Relaxed structures: P-62m TaN(10-10) on Pnma TiSi(110)

5 cells of TaN(10-10) on 2 of TiSi(110), with [1-210] along [001]; the film is strained by +2.5% and −3.9% in the plane and +1.3% along its normal. The learned potential PET-MAD placed the film on the substrate, for up to three pairs of terminations. DFT then relaxed up to 6 Å on each side of the interface, with the rest of the substrate held and the rest of the film rigid, and the same atoms of each slab alone.

The interface (45 N, 32 Si, 45 Ta and 32 Ti atoms), relaxed in r2SCAN+rVV10:
154
Lattice="4.9881 0 0 0 14.8865 0 0 0 40.32" pbc="T T F"
Si 1.836 0.611 7.354
Si 1.836 8.054 7.354
Ti 4.349 0.014 7.972
Ti 4.349 7.457 7.972
Ti 0.602 2.746 8.472
Ti 0.602 10.189 8.472
Si 3.133 2.145 8.555
Si 3.133 9.588 8.555
Si 0.633 5.261 8.825
Si 0.633 12.705 8.825
Ti 3.092 4.509 9.484
Ti 3.092 11.953 9.484
Ti 1.853 7.362 9.883
Ti 1.853 14.805 9.883
Si 4.268 6.593 10.302
Si 4.268 14.037 10.302
Si 1.816 2.371 10.606
Si 1.816 9.814 10.606
Ti 4.36 1.622 10.98
Ti 4.36 9.065 10.98
Ti 0.645 4.509 11.421
Ti 0.645 11.952 11.421
Si 3.232 3.751 11.888
Si 3.232 11.195 11.888
Si 0.725 6.955 12.154
Si 0.725 14.399 12.154
Ti 3.129 6.202 12.575
Ti 3.129 13.646 12.575
Ti 1.855 1.627 13.026
Ti 1.855 9.07 13.026
Si 4.266 0.879 13.444
Si 4.266 8.322 13.444
Si 1.772 4.101 13.723
Si 1.772 11.544 13.723
Ti 4.349 3.353 14.14
Ti 4.349 10.796 14.14
Ti 0.644 6.238 14.645
Ti 0.619 13.671 14.622
Si 3.191 5.485 15.006
Si 3.182 12.902 15.008
Si 0.692 1.3 15.246
Si 0.705 8.696 15.354
Ti 3.089 0.512 15.542
Ti 3.139 7.912 15.771
Ti 1.854 3.4 16.192
Ti 1.76 10.82 16.258
Si 4.243 2.594 16.684
Si 4.131 10 16.738
Si 1.916 5.883 16.997
Si 1.819 13.232 16.956
Ti 4.477 5.184 17.123
Ti 4.322 12.493 17.215
Ti 0.738 0.509 17.575
Ti 0.688 7.983 17.837
Si 3.234 0.041 17.886
Si 0.764 2.774 18.538
Si 3.217 7.336 18.483
Si 0.38 10.439 18.668
Si 4.825 13.778 19.217
Si 4.382 4.431 19.352
Ti 2.014 4.898 19.48
Ti 2.723 10.299 19.572
Ti 2.898 1.944 19.668
Ti 2.302 13.626 19.752
Ta 0.103 11.964 20.9
Ta 0.011 6.306 20.961
Ta 0.134 9.102 20.961
N 2.141 12.008 20.996
N 2.221 0.29 21.074
Ta 0.207 0.396 21.116
N 2.203 3.229 21.13
N 1.974 6.145 21.141
N 2.136 9.155 21.091
Ta 0.221 3.109 21.226
Ta 2.595 7.653 22.485
Ta 2.636 10.615 22.528
Ta 2.663 1.709 22.594
Ta 2.595 4.697 22.585
Ta 2.66 13.599 22.562
N 4.142 6.172 22.803
N 4.173 9.132 22.801
N 4.207 12.106 22.767
N 4.192 0.186 22.868
N 4.158 3.212 22.936
N 1.689 0.204 23.821
N 1.664 3.186 23.84
N 1.644 6.18 23.821
N 1.664 9.139 23.8
N 1.687 12.112 23.794
Ta 0.156 1.691 24.124
Ta 0.136 4.686 24.114
Ta 0.127 7.659 24.063
Ta 0.15 10.625 24.062
Ta 0.169 13.593 24.073
Ta 2.633 0.205 25.602
N 4.632 0.195 25.6
Ta 2.629 3.19 25.609
N 4.626 3.181 25.617
Ta 2.616 6.175 25.593
N 4.614 6.179 25.598
Ta 2.619 9.142 25.584
N 4.62 9.143 25.585
Ta 2.627 12.111 25.586
N 4.629 12.111 25.583
Ta 0.144 1.693 27.099
Ta 0.144 4.671 27.099
Ta 0.144 7.648 27.099
Ta 0.144 10.625 27.099
Ta 0.144 13.602 27.099
N 1.679 0.214 27.388
N 1.679 3.191 27.388
N 1.679 6.169 27.388
N 1.679 9.146 27.388
N 1.679 12.123 27.388
N 4.173 0.216 28.336
N 4.173 3.193 28.336
N 4.173 6.17 28.336
N 4.173 9.148 28.336
N 4.173 12.125 28.336
Ta 2.643 1.701 28.633
Ta 2.643 4.678 28.633
Ta 2.643 7.656 28.633
Ta 2.643 10.633 28.633
Ta 2.643 13.61 28.633
Ta 0.123 0.216 30.123
Ta 0.123 3.193 30.123
Ta 0.123 6.171 30.123
Ta 0.123 9.148 30.123
Ta 0.123 12.125 30.123
N 2.133 0.213 30.16
N 2.133 3.19 30.16
N 2.133 6.168 30.16
N 2.133 9.145 30.16
N 2.133 12.122 30.16
Ta 2.697 1.701 31.662
Ta 2.697 4.678 31.662
Ta 2.697 7.655 31.662
Ta 2.697 10.633 31.662
Ta 2.697 13.61 31.662
N 4.231 0.213 32.01
N 4.231 3.19 32.01
N 4.231 6.167 32.01
N 4.231 9.145 32.01
N 4.231 12.122 32.01
N 1.783 0.213 32.986
Ta 0.365 1.696 32.951
N 1.783 3.19 32.986
Ta 0.365 4.674 32.951
N 1.783 6.167 32.986
Ta 0.365 7.651 32.951
N 1.783 9.145 32.986
Ta 0.365 10.628 32.951
N 1.783 12.122 32.986
Ta 0.365 13.606 32.951

The strained slab of P-62m TaN(10-10) alone (45 N and 45 Ta atoms), relaxed in r2SCAN+rVV10:
90
Lattice="4.9881 0 0 0 14.8865 0 0 0 25.6" pbc="T T F"
Ta 0.172 0.191 6.879
Ta 0.172 3.169 6.879
Ta 0.172 6.146 6.879
Ta 0.172 9.123 6.879
Ta 0.172 12.101 6.879
N 2.08 0.193 6.962
N 2.08 3.17 6.962
N 2.08 6.147 6.962
N 2.08 9.125 6.962
N 2.08 12.102 6.962
Ta 2.61 1.681 8.333
Ta 2.61 4.658 8.333
Ta 2.61 7.636 8.333
Ta 2.61 10.613 8.333
Ta 2.61 13.59 8.333
N 4.209 0.192 8.621
N 4.209 3.17 8.621
N 4.209 6.147 8.621
N 4.209 9.124 8.621
N 4.209 12.102 8.621
N 1.689 0.193 9.654
N 1.689 3.17 9.654
N 1.689 6.147 9.654
N 1.689 9.125 9.654
N 1.689 12.102 9.654
Ta 0.164 1.681 9.904
Ta 0.164 4.658 9.904
Ta 0.164 7.635 9.904
Ta 0.164 10.613 9.904
Ta 0.164 13.59 9.904
Ta 2.636 0.194 11.422
N 4.633 0.192 11.41
Ta 2.636 3.171 11.422
N 4.633 3.169 11.41
Ta 2.636 6.149 11.422
N 4.633 6.146 11.41
Ta 2.636 9.126 11.422
N 4.633 9.124 11.41
Ta 2.636 12.103 11.422
N 4.633 12.101 11.41
Ta 0.148 1.678 12.916
Ta 0.148 4.655 12.916
Ta 0.148 7.633 12.916
Ta 0.148 10.61 12.916
Ta 0.148 13.587 12.916
N 1.683 0.199 13.206
N 1.683 3.176 13.206
N 1.683 6.153 13.206
N 1.683 9.131 13.206
N 1.683 12.108 13.206
N 4.177 0.201 14.154
N 4.177 3.178 14.154
N 4.177 6.155 14.154
N 4.177 9.133 14.154
N 4.177 12.11 14.154
Ta 2.647 1.686 14.45
Ta 2.647 4.663 14.45
Ta 2.647 7.64 14.45
Ta 2.647 10.618 14.45
Ta 2.647 13.595 14.45
Ta 0.127 0.201 15.94
Ta 0.127 3.178 15.94
Ta 0.127 6.155 15.94
Ta 0.127 9.133 15.94
Ta 0.127 12.11 15.94
N 2.136 0.198 15.977
N 2.136 3.175 15.977
N 2.136 6.152 15.977
N 2.136 9.13 15.977
N 2.136 12.107 15.977
Ta 2.701 1.685 17.479
Ta 2.701 4.663 17.479
Ta 2.701 7.64 17.479
Ta 2.701 10.617 17.479
Ta 2.701 13.595 17.479
N 4.234 0.197 17.828
N 4.234 3.175 17.828
N 4.234 6.152 17.828
N 4.234 9.129 17.828
N 4.234 12.107 17.828
N 1.787 0.197 18.803
Ta 0.369 1.681 18.768
N 1.787 3.175 18.803
Ta 0.369 4.658 18.768
N 1.787 6.152 18.803
Ta 0.369 7.636 18.768
N 1.787 9.129 18.803
Ta 0.369 10.613 18.768
N 1.787 12.107 18.803
Ta 0.369 13.59 18.768

The interface (45 N, 32 Si, 45 Ta and 32 Ti atoms), relaxed in r2SCAN+rVV10:
154
Lattice="4.9881 0 0 0 14.8865 0 0 0 40.32" pbc="T T F"
Ti 1.946 5.649 7.323
Ti 1.946 13.092 7.323
Si 4.44 4.837 7.394
Si 4.44 12.28 7.394
Si 1.782 0.674 7.618
Si 1.782 8.117 7.618
Ti 4.365 7.326 8.273
Ti 4.365 14.769 8.273
Ti 0.637 2.788 8.699
Ti 0.637 10.232 8.699
Si 3.182 2.089 8.869
Si 3.182 9.532 8.869
Si 0.682 5.229 9.382
Si 0.682 12.672 9.382
Ti 3.116 4.489 9.756
Ti 3.116 11.932 9.756
Ti 1.85 7.371 10.201
Ti 1.85 14.814 10.201
Si 4.242 6.614 10.664
Si 4.242 14.057 10.664
Si 1.804 2.362 10.898
Si 1.804 9.805 10.898
Ti 4.354 1.622 11.302
Ti 4.354 9.065 11.302
Ti 0.635 4.475 11.809
Ti 0.635 11.918 11.809
Si 3.214 3.738 12.205
Si 3.214 11.181 12.205
Si 0.722 6.939 12.475
Si 0.722 14.382 12.475
Ti 3.133 6.191 12.892
Ti 3.133 13.634 12.892
Ti 1.855 1.627 13.363
Ti 1.855 9.07 13.363
Si 4.263 0.865 13.806
Si 4.271 8.305 13.789
Si 1.756 11.541 14.019
Si 1.812 4.123 14.082
Ti 4.34 10.788 14.45
Ti 4.384 3.356 14.453
Ti 0.613 13.654 14.941
Ti 0.69 6.242 15.017
Si 3.158 12.928 15.301
Si 3.261 5.483 15.451
Si 0.755 1.214 15.64
Si 0.721 8.694 15.637
Ti 3.174 7.971 16.127
Ti 3.141 0.422 16.224
Ti 1.868 10.784 16.402
Ti 1.875 3.396 16.527
Si 4.257 2.624 16.837
Si 4.263 10.123 16.922
Si 1.805 13.139 17.262
Si 1.912 5.865 17.439
Ti 4.31 12.618 17.449
Ti 4.478 5.034 17.805
Ti 0.578 0.309 18.057
Ti 0.782 8.331 18.189
Si 0.768 11.066 18.608
Si 0.73 2.816 18.677
Si 3.47 7.211 18.677
Si 3.179 14.404 18.976
Ti 3.198 2.195 19.076
Ti 2.933 9.807 19.218
N 1.584 14.482 20.003
N 1.548 8.442 20.194
N 1.656 11.374 20.165
N 1.642 2.627 20.297
N 1.465 5.461 20.362
Ta 0.155 12.941 20.47
Ta 0.144 6.931 20.645
Ta 0.176 1.085 20.708
Ta 0.118 4.032 20.786
Ta 0.173 9.91 20.795
Ta 2.635 11.478 21.95
Ta 2.615 14.418 21.904
Ta 2.566 5.506 22.012
Ta 2.614 8.427 21.975
Ta 2.647 2.544 22.058
N 4.65 11.491 22.088
N 4.637 14.408 22.061
N 4.649 2.516 22.204
N 4.559 5.518 22.183
N 4.618 8.427 22.163
Ta 0.173 1.019 23.613
Ta 0.153 6.981 23.629
Ta 0.177 9.965 23.622
Ta 0.174 12.941 23.552
Ta 0.154 4.006 23.659
N 1.717 8.476 23.834
N 1.729 11.454 23.807
N 1.73 14.416 23.783
N 1.704 2.506 23.878
N 1.694 5.495 23.865
N 4.186 8.48 24.849
N 4.199 11.465 24.83
N 4.199 14.412 24.825
N 4.183 2.5 24.86
N 4.174 5.501 24.861
Ta 2.667 1.015 25.1
Ta 2.659 3.999 25.116
Ta 2.656 6.986 25.109
Ta 2.67 9.964 25.098
Ta 2.668 12.935 25.082
Ta 0.162 2.525 26.616
N 2.16 2.507 26.617
Ta 0.162 5.502 26.616
N 2.16 5.485 26.617
Ta 0.162 8.48 26.616
N 2.16 8.462 26.617
N 2.16 11.439 26.617
Ta 0.162 11.457 26.616
Ta 0.162 14.434 26.616
N 2.16 14.417 26.617
Ta 2.69 1.024 28.142
Ta 2.69 4.001 28.142
Ta 2.69 6.979 28.142
Ta 2.69 9.956 28.142
Ta 2.69 12.933 28.142
N 4.222 2.517 28.401
N 4.222 5.494 28.401
N 4.222 8.471 28.401
N 4.222 11.448 28.401
N 4.222 14.426 28.401
N 1.748 2.516 29.428
N 1.748 5.493 29.428
N 1.748 8.471 29.428
N 1.748 11.448 29.428
N 1.748 14.425 29.428
Ta 0.192 1.026 29.639
Ta 0.192 4.004 29.639
Ta 0.192 6.981 29.639
Ta 0.192 9.958 29.639
Ta 0.192 12.936 29.639
N 4.621 2.517 31.126
N 4.621 5.494 31.126
N 4.621 8.471 31.126
N 4.621 11.449 31.126
N 4.621 14.426 31.126
Ta 2.625 2.514 31.278
Ta 2.625 5.492 31.278
Ta 2.625 8.469 31.278
Ta 2.625 11.446 31.278
Ta 2.625 14.423 31.278
Ta 0.323 1.026 32.542
Ta 0.323 4.004 32.542
Ta 0.323 6.981 32.542
Ta 0.323 9.958 32.542
Ta 0.323 12.936 32.542
N 1.546 2.516 33.004
N 1.546 5.494 33.004
N 1.546 8.471 33.004
N 1.546 11.448 33.004
N 1.546 14.426 33.004

The strained slab of P-62m TaN(10-10) alone (45 N and 45 Ta atoms), relaxed in r2SCAN+rVV10:
90
Lattice="4.9881 0 0 0 14.8865 0 0 0 25.92" pbc="T T F"
N 1.421 2.5 6.529
N 1.423 5.476 6.532
N 1.421 8.453 6.528
N 1.423 11.431 6.531
N 1.422 14.407 6.53
Ta 0.316 1.01 7.085
Ta 0.314 3.988 7.086
Ta 0.315 6.964 7.085
Ta 0.316 9.942 7.085
Ta 0.314 12.919 7.085
Ta 2.622 2.499 8.295
Ta 2.623 5.475 8.295
Ta 2.622 8.453 8.295
Ta 2.623 11.431 8.295
Ta 2.622 14.407 8.295
N 4.606 2.499 8.51
N 4.607 5.476 8.51
N 4.606 8.454 8.509
N 4.607 11.431 8.51
N 4.607 14.408 8.51
Ta 0.184 1.01 9.962
Ta 0.184 3.988 9.963
Ta 0.184 6.965 9.962
Ta 0.184 9.942 9.962
Ta 0.184 12.919 9.962
N 1.76 2.498 10.153
N 1.76 5.475 10.153
N 1.76 8.452 10.153
N 1.76 11.43 10.153
N 1.76 14.407 10.153
N 4.212 2.5 11.188
N 4.212 5.477 11.188
N 4.213 8.454 11.188
N 4.212 11.432 11.188
N 4.212 14.409 11.188
Ta 2.691 1.008 11.448
Ta 2.691 3.985 11.448
Ta 2.691 6.963 11.448
Ta 2.691 9.94 11.448
Ta 2.691 12.917 11.448
Ta 0.191 2.508 12.958
N 2.189 2.49 12.96
Ta 0.191 5.485 12.958
N 2.189 5.467 12.96
N 2.189 8.445 12.96
Ta 0.191 8.463 12.958
Ta 0.191 11.44 12.958
N 2.189 11.422 12.96
Ta 0.191 14.417 12.958
N 2.189 14.399 12.96
Ta 2.719 1.007 14.484
Ta 2.719 3.984 14.484
Ta 2.719 6.962 14.484
Ta 2.719 9.939 14.484
Ta 2.719 12.916 14.484
N 4.251 2.499 14.744
N 4.251 5.477 14.744
N 4.251 8.454 14.744
N 4.251 11.431 14.744
N 4.251 14.409 14.744
N 1.777 2.499 15.771
N 1.777 5.476 15.771
N 1.777 8.454 15.771
N 1.777 11.431 15.771
N 1.777 14.408 15.771
Ta 0.221 1.009 15.982
Ta 0.221 3.986 15.982
Ta 0.221 6.964 15.982
Ta 0.221 9.941 15.982
Ta 0.221 12.918 15.982
N 4.65 2.5 17.468
N 4.65 5.477 17.468
N 4.65 8.454 17.468
N 4.65 11.431 17.468
N 4.65 14.409 17.468
Ta 2.654 2.497 17.62
Ta 2.654 5.474 17.62
Ta 2.654 8.452 17.62
Ta 2.654 11.429 17.62
Ta 2.654 14.406 17.62
Ta 0.352 1.009 18.885
Ta 0.352 3.986 18.885
Ta 0.352 6.964 18.885
Ta 0.352 9.941 18.885
Ta 0.352 12.918 18.885
N 1.575 2.499 19.346
N 1.575 5.477 19.346
N 1.575 8.454 19.346
N 1.575 11.431 19.346
N 1.575 14.409 19.346

The interface (45 N, 32 Si, 45 Ta and 32 Ti atoms), relaxed in r2SCAN+rVV10:
154
Lattice="4.9881 0 0 0 14.8865 0 0 0 40.32" pbc="T T F"
Si 1.836 0.611 7.081
Si 1.836 8.054 7.081
Ti 4.349 0.014 7.698
Ti 4.349 7.457 7.698
Ti 0.602 2.746 8.198
Ti 0.602 10.189 8.198
Si 3.133 2.145 8.281
Si 3.133 9.588 8.281
Si 0.633 5.261 8.552
Si 0.633 12.705 8.552
Ti 3.092 4.509 9.21
Ti 3.092 11.953 9.21
Ti 1.853 7.362 9.609
Ti 1.853 14.805 9.609
Si 4.268 6.593 10.028
Si 4.268 14.037 10.028
Si 1.816 2.371 10.332
Si 1.816 9.814 10.332
Ti 4.36 1.622 10.706
Ti 4.36 9.065 10.706
Ti 0.645 4.509 11.148
Ti 0.645 11.952 11.148
Si 3.232 3.751 11.614
Si 3.232 11.195 11.614
Si 0.725 6.955 11.881
Si 0.725 14.399 11.881
Ti 3.129 6.202 12.301
Ti 3.129 13.646 12.301
Ti 1.855 1.627 12.753
Ti 1.855 9.07 12.753
Si 4.266 0.879 13.17
Si 4.266 8.322 13.17
Si 1.772 4.101 13.449
Si 1.772 11.544 13.449
Ti 4.349 3.353 13.866
Ti 4.349 10.796 13.866
Ti 0.614 13.684 14.271
Ti 0.643 6.237 14.36
Si 3.2 5.474 14.735
Si 3.21 12.919 14.724
Si 0.722 8.733 14.981
Si 0.674 1.249 15.113
Ti 3.113 0.495 15.391
Ti 3.146 7.936 15.445
Ti 1.802 3.383 16.005
Ti 1.82 10.852 15.962
Si 4.247 10.061 16.351
Si 4.188 2.545 16.526
Si 1.708 13.427 16.474
Si 1.889 5.815 16.74
Ti 4.426 5.117 16.882
Ti 4.301 12.535 16.997
Ti 0.748 8.06 17.341
Ti 0.628 0.552 17.743
Si 3.161 14.651 17.919
Si 3.308 7.263 17.957
Si 0.558 3.151 18.395
Si 0.547 10.392 18.352
Ti 3.029 9.669 18.669
Ti 1.855 12.46 18.679
Si 0.344 6.358 18.957
Ti 3.441 1.833 19.464
Ti 3.504 4.799 19.565
Si 4.314 12.538 19.578
N 2.482 3.387 20.472
N 2.549 6.304 20.536
N 2.587 9.393 20.546
N 2.602 12.45 20.51
N 2.459 0.557 20.567
Ta 0.989 1.976 20.929
Ta 1.22 7.893 20.856
Ta 1.172 10.9 20.938
Ta 1.062 4.896 20.994
Ta 1.128 13.938 20.967
Ta 3.544 0.491 22.292
Ta 3.537 3.427 22.306
Ta 3.571 6.423 22.284
Ta 3.615 9.381 22.276
Ta 3.633 12.399 22.288
N 0.551 0.502 22.436
N 0.545 3.429 22.447
N 0.593 6.437 22.388
N 0.623 9.374 22.358
N 0.66 12.397 22.415
Ta 1.101 1.961 23.904
Ta 1.107 4.938 23.893
Ta 1.125 7.912 23.857
Ta 1.141 10.886 23.875
Ta 1.125 13.873 23.893
N 2.651 0.476 24.136
N 2.643 3.445 24.141
N 2.658 6.421 24.122
N 2.679 9.398 24.107
N 2.682 12.378 24.123
N 0.144 0.47 25.129
N 0.141 3.452 25.131
N 0.151 6.431 25.116
N 0.164 9.398 25.107
N 0.163 12.376 25.117
Ta 3.607 1.957 25.394
Ta 3.61 4.938 25.388
Ta 3.617 7.912 25.377
Ta 3.627 10.886 25.377
Ta 3.618 13.861 25.384
Ta 1.114 0.479 26.894
N 3.112 0.461 26.895
N 3.112 3.439 26.895
Ta 1.114 3.456 26.894
Ta 1.114 6.434 26.894
N 3.112 6.416 26.895
Ta 1.114 9.411 26.894
N 3.112 9.393 26.895
Ta 1.114 12.388 26.894
N 3.112 12.37 26.895
Ta 3.643 1.955 28.42
Ta 3.643 4.933 28.42
Ta 3.643 7.91 28.42
Ta 3.643 10.887 28.42
Ta 3.643 13.865 28.42
N 0.186 0.47 28.68
N 0.186 3.448 28.68
N 0.186 6.425 28.68
N 0.186 9.402 28.68
N 0.186 12.38 28.68
N 2.7 0.47 29.706
N 2.7 3.447 29.706
N 2.7 6.425 29.706
N 2.7 9.402 29.706
N 2.7 12.379 29.706
Ta 1.144 1.958 29.917
Ta 1.144 4.935 29.917
Ta 1.144 7.912 29.917
Ta 1.144 10.889 29.917
Ta 1.144 13.867 29.917
N 0.585 0.471 31.404
N 0.585 3.448 31.404
N 0.585 6.425 31.404
N 0.585 9.403 31.404
N 0.585 12.38 31.404
Ta 3.577 0.468 31.556
Ta 3.577 3.446 31.556
Ta 3.577 6.423 31.556
Ta 3.577 9.4 31.556
Ta 3.577 12.377 31.556
Ta 1.275 1.958 32.82
Ta 1.275 4.935 32.82
Ta 1.275 7.912 32.82
Ta 1.275 10.889 32.82
Ta 1.275 13.867 32.82
N 2.499 0.47 33.282
N 2.499 3.448 33.282
N 2.499 6.425 33.282
N 2.499 9.402 33.282
N 2.499 12.38 33.282
